Relaxed structures from a DFT study of AlMe2Cl adsorbed on hydroxylated monoclinic ZrO2(-111), with 2.3 terminal OH, 2.3 bridging OH and 2.3 H2O per nm²

They can include metastable forms and reference structures, such as a clean host or a free molecule. Learned potentials proposed many of the starting structures, and made any amorphous part.

A slab (AlC2ClH30O84Zr36), relaxed in r2SCAN+rVV10 with the first 54 atoms held:
154
Lattice="11.9703 0 0 -4.9808 11.1149 0 0 0 32" pbc="T T F"
H 5.86 0.413 5.001
H 0.212 4.119 5
H 6.529 7.819 5
H 2.756 1.686 5.136
H 9.077 5.382 5.142
H 3.428 9.094 5.138
O 3.111 2.58 5.241
H 2.304 3.185 5.204
O -2.541 6.278 5.242
H 8.622 6.88 5.203
O 3.781 9.988 5.242
H 2.974 10.592 5.203
O 6.649 0.411 5.551
O 0.999 4.117 5.552
O 7.317 7.815 5.551
H 7.423 2.475 5.791
H 1.771 6.178 5.792
H -3.879 9.885 5.791
O 7.936 3.178 6.227
O 2.284 6.881 6.227
O -3.366 10.587 6.227
O 10.723 0.509 6.805
O 5.073 4.215 6.805
O -0.578 7.92 6.805
O 4.259 0.51 6.94
O -1.391 4.214 6.941
O 4.928 7.92 6.941
Zr 9.599 2.321 7.351
Zr 3.822 2.596 7.441
Zr 3.949 6.026 7.35
Zr -1.828 6.301 7.441
Zr -1.702 9.731 7.35
Zr 4.492 10.006 7.441
O 8.315 0.715 7.514
O 2.665 4.42 7.515
O -2.986 8.125 7.513
Zr 6.312 0.16 7.612
O 1.773 2 7.566
Zr 0.662 3.865 7.612
O 8.094 5.705 7.568
Zr 6.982 7.569 7.612
O 2.442 9.41 7.565
Zr 0.514 0.441 7.912
Zr 6.833 4.146 7.912
Zr 1.183 7.851 7.912
O 5.869 2.146 8.228
O 0.219 5.851 8.228
O 6.539 9.556 8.228
O -0.573 2.288 8.497
O 5.747 5.994 8.497
O 0.096 9.698 8.497
O 8.567 3.174 8.825
O 2.917 6.88 8.825
O -2.733 10.584 8.825
O 3.779 2.917 9.49
O -1.87 6.613 9.486
O 4.447 10.314 9.495
O 6.68 0.202 9.877
O 1.03 3.903 9.878
O 7.346 7.627 9.886
O 0.223 0.336 10.048
O 0.889 7.747 10.049
O 6.534 4.042 10.054
Zr 5.521 2.048 10.397
Zr -0.124 5.745 10.396
Zr 6.18 9.457 10.393
O 4.242 0.453 10.587
O -1.403 4.161 10.626
O 4.911 7.868 10.627
Zr -0.261 2.353 10.664
Zr 6.061 6.063 10.695
Zr 0.411 9.76 10.653
Zr 8.585 3.565 10.839
Zr -2.702 10.989 10.832
O 9.74 1.736 10.851
O 4.101 5.433 10.89
Zr 2.944 7.261 10.852
O -1.559 9.15 10.876
Zr 8.467 0.159 11.082
Zr 2.821 3.845 11.081
Zr -2.824 7.55 11.062
O 1.776 1.869 11.442
O 8.112 5.575 11.421
O 2.454 9.276 11.434
O 7.313 2.002 11.604
O 1.668 5.703 11.603
O -3.989 9.425 11.633
O 4.518 2.894 11.998
O -1.099 6.661 11.975
O 5.244 10.392 11.995
O -0.239 2.734 12.7
O 6.102 6.502 12.714
O 0.447 10.228 12.677
O 8.954 3.628 12.987
O 3.295 7.347 13.021
O -2.369 11.061 12.975
O 8.111 0.08 13.232
O 2.46 3.76 13.248
O -3.169 7.464 13.221
Zr 1.515 1.775 13.589
O 6.518 3.899 13.648
Zr 7.83 5.456 13.563
Zr 2.176 9.179 13.557
O 0.89 7.618 13.759
Zr -3.614 9.456 13.773
Zr 7.696 2.077 13.855
Zr 2.04 5.759 13.855
O 0.273 0.194 13.971
Zr 4.537 3.335 14.036
O 0.039 5.188 14.028
Zr -1.129 7.016 14.015
Zr 5.2 10.738 14.029
O 6.392 8.888 14.091
O 5.742 1.482 14.197
Zr -1.267 3.6 14.187
Zr -0.594 11.023 14.17
Zr 5.056 7.315 14.266
O 9.757 1.649 14.52
O 4.084 5.378 14.487
O -1.642 9.138 14.535
O 3.922 9.17 14.645
O 3.269 1.695 14.693
O -2.37 5.419 14.677
O 6.753 6.263 15.225
O 0.406 2.717 15.292
O 0.972 9.966 15.27
O 7.689 2.78 15.825
H 0.929 3.383 15.762
O 1.771 5.796 15.924
H 7.193 6.694 15.964
H 1.483 10.411 15.959
O -3.891 9.349 16.051
H 6.245 3.22 16.2
O 5.288 3.566 16.178
H 0.471 6.654 16.228
O -0.366 7.226 16.167
H -0.034 8.14 16.151
H 5.379 4.526 16.269
H 7.237 9.813 16.297
O 5.728 10.632 16.295
H 10.977 0.425 16.488
H 8.315 2.422 16.457
H 2.554 5.904 16.474
H -3.191 9.569 16.673
H 7.773 0.139 16.936
Cl 4.772 7.603 17.04
Al 4.795 9.803 17.643
H 2.215 9.736 17.677
C 2.97 10.526 17.739
H 2.786 11.059 18.677
H 6.915 9.375 19.061
C 5.944 9.855 19.226
H 6.146 10.879 19.559
H 5.487 9.338 20.075

A slab (AlC2ClH30O84Zr36), relaxed in r2SCAN+rVV10 with the first 54 atoms held:
154
Lattice="11.9703 0 0 -4.9808 11.1149 0 0 0 32" pbc="T T F"
H 5.86 0.413 5.001
H 0.212 4.119 5
H 6.529 7.819 5
H 2.756 1.686 5.136
H 9.077 5.382 5.142
H 3.428 9.094 5.138
O 3.111 2.58 5.241
H 2.304 3.185 5.204
O -2.541 6.278 5.242
H 8.622 6.88 5.203
O 3.781 9.988 5.242
H 2.974 10.592 5.203
O 6.649 0.411 5.551
O 0.999 4.117 5.552
O 7.317 7.815 5.551
H 7.423 2.475 5.791
H 1.771 6.178 5.792
H -3.879 9.885 5.791
O 7.936 3.178 6.227
O 2.284 6.881 6.227
O -3.366 10.587 6.227
O 10.723 0.509 6.805
O 5.073 4.215 6.805
O -0.578 7.92 6.805
O 4.259 0.51 6.94
O -1.391 4.214 6.941
O 4.928 7.92 6.941
Zr 9.599 2.321 7.351
Zr 3.822 2.596 7.441
Zr 3.949 6.026 7.35
Zr -1.828 6.301 7.441
Zr -1.702 9.731 7.35
Zr 4.492 10.006 7.441
O 8.315 0.715 7.514
O 2.665 4.42 7.515
O -2.986 8.125 7.513
Zr 6.312 0.16 7.612
O 1.773 2 7.566
Zr 0.662 3.865 7.612
O 8.094 5.705 7.568
Zr 6.982 7.569 7.612
O 2.442 9.41 7.565
Zr 0.514 0.441 7.912
Zr 6.833 4.146 7.912
Zr 1.183 7.851 7.912
O 5.869 2.146 8.228
O 0.219 5.851 8.228
O 6.539 9.556 8.228
O -0.573 2.288 8.497
O 5.747 5.994 8.497
O 0.096 9.698 8.497
O 8.567 3.174 8.825
O 2.917 6.88 8.825
O -2.733 10.584 8.825
O 3.783 2.914 9.485
O -1.87 6.616 9.493
O 4.45 10.333 9.489
O 6.682 0.201 9.876
O 1.028 3.923 9.885
O 7.351 7.613 9.877
O 6.539 4.044 10.05
O 0.891 7.747 10.049
O 0.214 0.338 10.053
Zr 5.528 2.041 10.394
Zr -0.139 5.751 10.39
Zr 6.191 9.46 10.396
O 4.245 0.456 10.606
O -1.41 4.16 10.611
O 4.91 7.864 10.579
Zr -0.259 2.361 10.695
Zr 6.061 6.058 10.657
Zr 0.409 9.766 10.664
Zr 2.949 7.288 10.831
Zr -2.714 10.978 10.838
O 9.755 1.73 10.9
Zr 8.594 3.56 10.853
O 4.093 5.447 10.885
O -1.555 9.144 10.869
Zr 8.47 0.145 11.081
Zr 2.826 3.846 11.062
Zr -2.835 7.567 11.079
O 1.79 1.873 11.416
O 8.103 5.574 11.433
O 2.448 9.284 11.438
O 7.319 2.002 11.602
O 1.663 5.723 11.631
O -3.985 9.414 11.602
O 4.545 2.941 11.975
O -1.093 6.65 11.994
O 5.185 10.299 11.996
O -0.206 2.83 12.717
O 6.104 6.544 12.68
O 0.447 10.196 12.691
O 8.956 3.651 13.021
O 3.295 7.367 12.978
O -2.339 11.05 12.982
O 8.118 0.068 13.25
O 2.476 3.766 13.218
O -3.186 7.496 13.231
O 0.2 0.199 13.623
Zr 1.52 1.756 13.559
Zr 7.832 5.481 13.556
Zr 2.19 9.195 13.581
O 6.541 3.924 13.727
Zr 2.045 5.77 13.764
O 0.912 7.626 13.842
Zr -3.603 9.496 13.845
Zr 7.699 2.068 13.86
Zr 4.528 3.323 14.01
Zr -1.115 7.045 14.018
Zr 5.211 10.752 14.03
O 5.707 1.492 14.071
O 0.11 5.197 14.178
Zr 5.058 7.325 14.18
O 6.42 8.896 14.208
Zr -0.591 11.023 14.183
Zr -1.252 3.62 14.272
O 9.744 1.685 14.49
O 4.019 5.409 14.506
O -1.544 9.07 14.511
O -2.387 5.468 14.643
O 3.284 1.724 14.676
O 3.946 9.12 14.682
O 0.429 2.533 15.222
O 6.623 6.257 15.275
O 1.061 10.094 15.289
O -3.595 10.242 15.806
H 1.593 10.72 15.799
O 7.467 2.213 15.925
H 0.823 2.838 16.043
O 1.974 6.317 15.996
H 7.134 6.697 15.968
H 5.603 4.484 16.133
H 6.145 3.014 16.226
O 5.291 3.564 16.162
H 6.926 10.655 16.185
O 5.963 10.984 16.17
H 11.016 0.831 16.252
H 1.045 6.539 16.271
O -0.577 7.038 16.277
H -0.449 7.986 16.43
H -2.981 9.869 16.443
H 8.249 2.318 16.476
H 2.417 5.809 16.68
H 8.465 7.565 16.926
Cl -1.453 3.956 17.056
Al -1.464 6.167 17.628
H 7.933 6.028 17.657
C 8.661 6.842 17.729
H 8.454 7.364 18.668
H 0.682 5.795 19.028
C -0.301 6.245 19.201
H -0.124 7.274 19.533
H -0.735 5.713 20.053

A slab (AlC2ClH30O84Zr36), relaxed in r2SCAN+rVV10 with the first 54 atoms held:
154
Lattice="11.9703 0 0 -4.9808 11.1149 0 0 0 32" pbc="T T F"
H 5.86 0.413 5.001
H 0.212 4.119 5
H 6.529 7.819 5
H 2.756 1.686 5.136
H 9.077 5.382 5.142
H 3.428 9.094 5.138
O 3.111 2.58 5.241
H 2.304 3.185 5.204
O -2.541 6.278 5.242
H 8.622 6.88 5.203
O 3.781 9.988 5.242
H 2.974 10.592 5.203
O 6.649 0.411 5.551
O 0.999 4.117 5.552
O 7.317 7.815 5.551
H 7.423 2.475 5.791
H 1.771 6.178 5.792
H -3.879 9.885 5.791
O 7.936 3.178 6.227
O 2.284 6.881 6.227
O -3.366 10.587 6.227
O 10.723 0.509 6.805
O 5.073 4.215 6.805
O -0.578 7.92 6.805
O 4.259 0.51 6.94
O -1.391 4.214 6.941
O 4.928 7.92 6.941
Zr 9.599 2.321 7.351
Zr 3.822 2.596 7.441
Zr 3.949 6.026 7.35
Zr -1.828 6.301 7.441
Zr -1.702 9.731 7.35
Zr 4.492 10.006 7.441
O 8.315 0.715 7.514
O 2.665 4.42 7.515
O -2.986 8.125 7.513
Zr 6.312 0.16 7.612
O 1.773 2 7.566
Zr 0.662 3.865 7.612
O 8.094 5.705 7.568
Zr 6.982 7.569 7.612
O 2.442 9.41 7.565
Zr 0.514 0.441 7.912
Zr 6.833 4.146 7.912
Zr 1.183 7.851 7.912
O 5.869 2.146 8.228
O 0.219 5.851 8.228
O 6.539 9.556 8.228
O -0.573 2.288 8.497
O 5.747 5.994 8.497
O 0.096 9.698 8.497
O 8.567 3.174 8.825
O 2.917 6.88 8.825
O -2.733 10.584 8.825
O 3.779 2.91 9.496
O -1.869 6.627 9.491
O 4.449 10.32 9.486
O 6.679 0.218 9.882
O 1.032 3.91 9.879
O 7.35 7.608 9.878
O 0.219 0.338 10.049
O 6.543 4.042 10.051
O 0.885 7.747 10.051
Zr 5.51 2.048 10.395
Zr -0.13 5.753 10.399
Zr 6.195 9.45 10.396
O 4.24 0.458 10.614
O -1.409 4.159 10.582
O 4.915 7.868 10.62
Zr -0.258 2.353 10.654
Zr 6.059 6.06 10.67
Zr 0.413 9.765 10.673
Zr 8.599 3.581 10.835
Zr 2.937 7.271 10.841
Zr -2.711 10.969 10.849
O 9.742 1.742 10.878
O 4.092 5.441 10.862
O -1.546 9.139 10.893
Zr 8.477 0.143 11.065
Zr 2.818 3.862 11.088
Zr -2.829 7.552 11.082
O 1.782 1.868 11.434
O 8.098 5.578 11.444
O 2.458 9.283 11.425
O 7.314 2.016 11.635
O 1.665 5.709 11.608
O -3.985 9.407 11.601
O 4.57 2.966 12.001
O -1.133 6.596 12
O 5.218 10.369 11.977
O -0.221 2.826 12.678
O 6.089 6.464 12.701
O 0.462 10.236 12.69
O 8.943 3.657 12.979
O 3.305 7.348 12.984
O -2.362 11.047 13.001
O 8.127 0.06 13.228
O 2.461 3.778 13.241
O -3.178 7.476 13.255
Zr 1.508 1.775 13.563
Zr 7.838 5.487 13.589
O 0.862 7.627 13.624
Zr 2.183 9.165 13.567
O 0.224 0.209 13.762
Zr 7.694 2.058 13.779
O 6.59 3.906 13.934
Zr 2.052 5.789 13.853
Zr -3.618 9.467 13.857
Zr 4.531 3.327 14.039
Zr -1.109 7.044 14.041
O 6.355 8.898 14.035
Zr 5.192 10.729 14.018
O 5.738 1.482 14.121
Zr -1.248 3.616 14.183
O 0.099 5.203 14.203
Zr 5.045 7.307 14.195
Zr -0.589 11.015 14.199
O 9.663 1.73 14.539
O 4.115 5.355 14.482
O -1.561 9.112 14.505
O 3.27 1.726 14.642
O -2.375 5.406 14.695
O 3.945 9.139 14.677
O 0.326 2.563 15.262
O 6.72 6.414 15.292
O 1.066 9.996 15.256
O 2.095 6.618 15.768
H 7.239 7.072 15.777
H 0.869 2.998 15.948
O -3.88 9.474 15.929
H 1.607 10.485 15.886
O 7.412 2.03 16.064
H 0.655 6.982 16.135
H 11.272 0.727 16.176
O -0.323 7.296 16.153
H -0.251 8.258 16.244
H 6.778 10.352 16.247
O 5.953 10.931 16.173
H 6.571 2.519 16.286
O 5.096 3.331 16.284
H 5.349 4.258 16.407
H 2.525 6.072 16.438
H -3.095 9.507 16.483
H 8.112 2.275 16.677
H 4.734 0.357 16.78
H 2.951 0.507 16.83
C 3.879 0.721 17.37
Cl 2.191 3.784 17.466
Al 4.099 2.664 17.686
H 3.883 0.122 18.285
C 4.997 3.246 19.323
H 5.977 2.772 19.447
H 5.16 4.328 19.354
H 4.418 2.995 20.216

A slab (AlC2ClH30O84Zr36), relaxed in r2SCAN+rVV10 with the first 54 atoms held:
154
Lattice="11.9703 0 0 -4.9808 11.1149 0 0 0 32" pbc="T T F"
H 5.86 0.413 5.001
H 0.212 4.119 5
H 6.529 7.819 5
H 2.756 1.686 5.136
H 9.077 5.382 5.142
H 3.428 9.094 5.138
O 3.111 2.58 5.241
H 2.304 3.185 5.204
O -2.541 6.278 5.242
H 8.622 6.88 5.203
O 3.781 9.988 5.242
H 2.974 10.592 5.203
O 6.649 0.411 5.551
O 0.999 4.117 5.552
O 7.317 7.815 5.551
H 7.423 2.475 5.791
H 1.771 6.178 5.792
H -3.879 9.885 5.791
O 7.936 3.178 6.227
O 2.284 6.881 6.227
O -3.366 10.587 6.227
O 10.723 0.509 6.805
O 5.073 4.215 6.805
O -0.578 7.92 6.805
O 4.259 0.51 6.94
O -1.391 4.214 6.941
O 4.928 7.92 6.941
Zr 9.599 2.321 7.351
Zr 3.822 2.596 7.441
Zr 3.949 6.026 7.35
Zr -1.828 6.301 7.441
Zr -1.702 9.731 7.35
Zr 4.492 10.006 7.441
O 8.315 0.715 7.514
O 2.665 4.42 7.515
O -2.986 8.125 7.513
Zr 6.312 0.16 7.612
O 1.773 2 7.566
Zr 0.662 3.865 7.612
O 8.094 5.705 7.568
Zr 6.982 7.569 7.612
O 2.442 9.41 7.565
Zr 0.514 0.441 7.912
Zr 6.833 4.146 7.912
Zr 1.183 7.851 7.912
O 5.869 2.146 8.228
O 0.219 5.851 8.228
O 6.539 9.556 8.228
O -0.573 2.288 8.497
O 5.747 5.994 8.497
O 0.096 9.698 8.497
O 8.567 3.174 8.825
O 2.917 6.88 8.825
O -2.733 10.584 8.825
O 3.779 2.918 9.49
O -1.869 6.614 9.486
O 4.447 10.315 9.495
O 6.681 0.203 9.877
O 1.03 3.904 9.878
O 7.347 7.627 9.885
O 0.223 0.336 10.048
O 0.889 7.747 10.049
O 6.534 4.042 10.054
Zr 5.521 2.048 10.397
Zr -0.123 5.745 10.396
Zr 6.18 9.457 10.393
O 4.242 0.454 10.585
O -1.403 4.162 10.624
O 4.911 7.868 10.626
Zr -0.261 2.353 10.664
Zr 6.062 6.064 10.695
Zr 0.412 9.761 10.653
Zr 8.586 3.566 10.839
Zr -2.701 10.99 10.831
O 9.741 1.736 10.853
O 4.101 5.433 10.891
Zr 2.944 7.262 10.852
O -1.558 9.151 10.878
Zr 8.467 0.16 11.081
Zr 2.821 3.846 11.082
Zr -2.823 7.55 11.062
O 1.776 1.87 11.441
O 8.112 5.576 11.421
O 2.455 9.276 11.433
O 7.314 2.003 11.603
O 1.668 5.704 11.603
O -3.988 9.426 11.633
O 4.518 2.893 11.998
O -1.1 6.659 11.975
O 5.244 10.391 11.994
O -0.236 2.74 12.7
O 6.103 6.506 12.714
O 0.449 10.233 12.675
O 8.955 3.63 12.986
O 3.296 7.348 13.021
O -2.368 11.063 12.974
O 8.112 0.081 13.231
O 2.461 3.762 13.25
O -3.168 7.466 13.221
Zr 1.517 1.777 13.588
O 6.519 3.9 13.644
Zr 7.831 5.457 13.563
Zr 2.177 9.18 13.556
O 0.888 7.621 13.752
Zr -3.612 9.458 13.772
Zr 7.697 2.078 13.852
Zr 2.041 5.762 13.855
O 0.274 0.196 13.965
Zr 4.539 3.337 14.036
O 0.043 5.19 14.036
Zr -1.128 7.018 14.016
Zr 5.2 10.739 14.027
O 6.393 8.89 14.092
O 5.744 1.484 14.199
Zr -1.265 3.602 14.187
Zr -0.592 11.025 14.169
Zr 5.058 7.317 14.267
O 9.758 1.651 14.517
O 4.086 5.379 14.487
O -1.641 9.14 14.533
O 3.923 9.171 14.645
O 3.27 1.696 14.693
O -2.369 5.42 14.677
O 6.752 6.262 15.225
O 0.405 2.713 15.293
O 0.973 9.967 15.268
O 7.696 2.789 15.821
H 0.93 3.372 15.769
O 1.781 5.825 15.924
H 7.189 6.689 15.968
O -3.889 9.356 16.049
H 1.482 10.407 15.962
H 6.25 3.222 16.198
O 5.293 3.566 16.177
H 0.477 6.67 16.228
O -0.365 7.236 16.166
H -0.041 8.152 16.151
H 5.382 4.525 16.271
H 7.239 9.819 16.294
O 5.729 10.641 16.291
H 8.324 2.426 16.448
H 10.978 0.436 16.48
H 2.563 5.935 16.475
H -3.191 9.576 16.673
H 7.776 0.145 16.946
Cl 4.787 7.613 17.043
H 2.228 9.72 17.648
Al 4.803 9.813 17.643
C 2.971 10.519 17.738
H 2.768 11.03 18.684
H 6.938 9.41 19.046
C 5.963 9.876 19.22
H 6.153 10.902 19.554
H 5.521 9.35 20.072
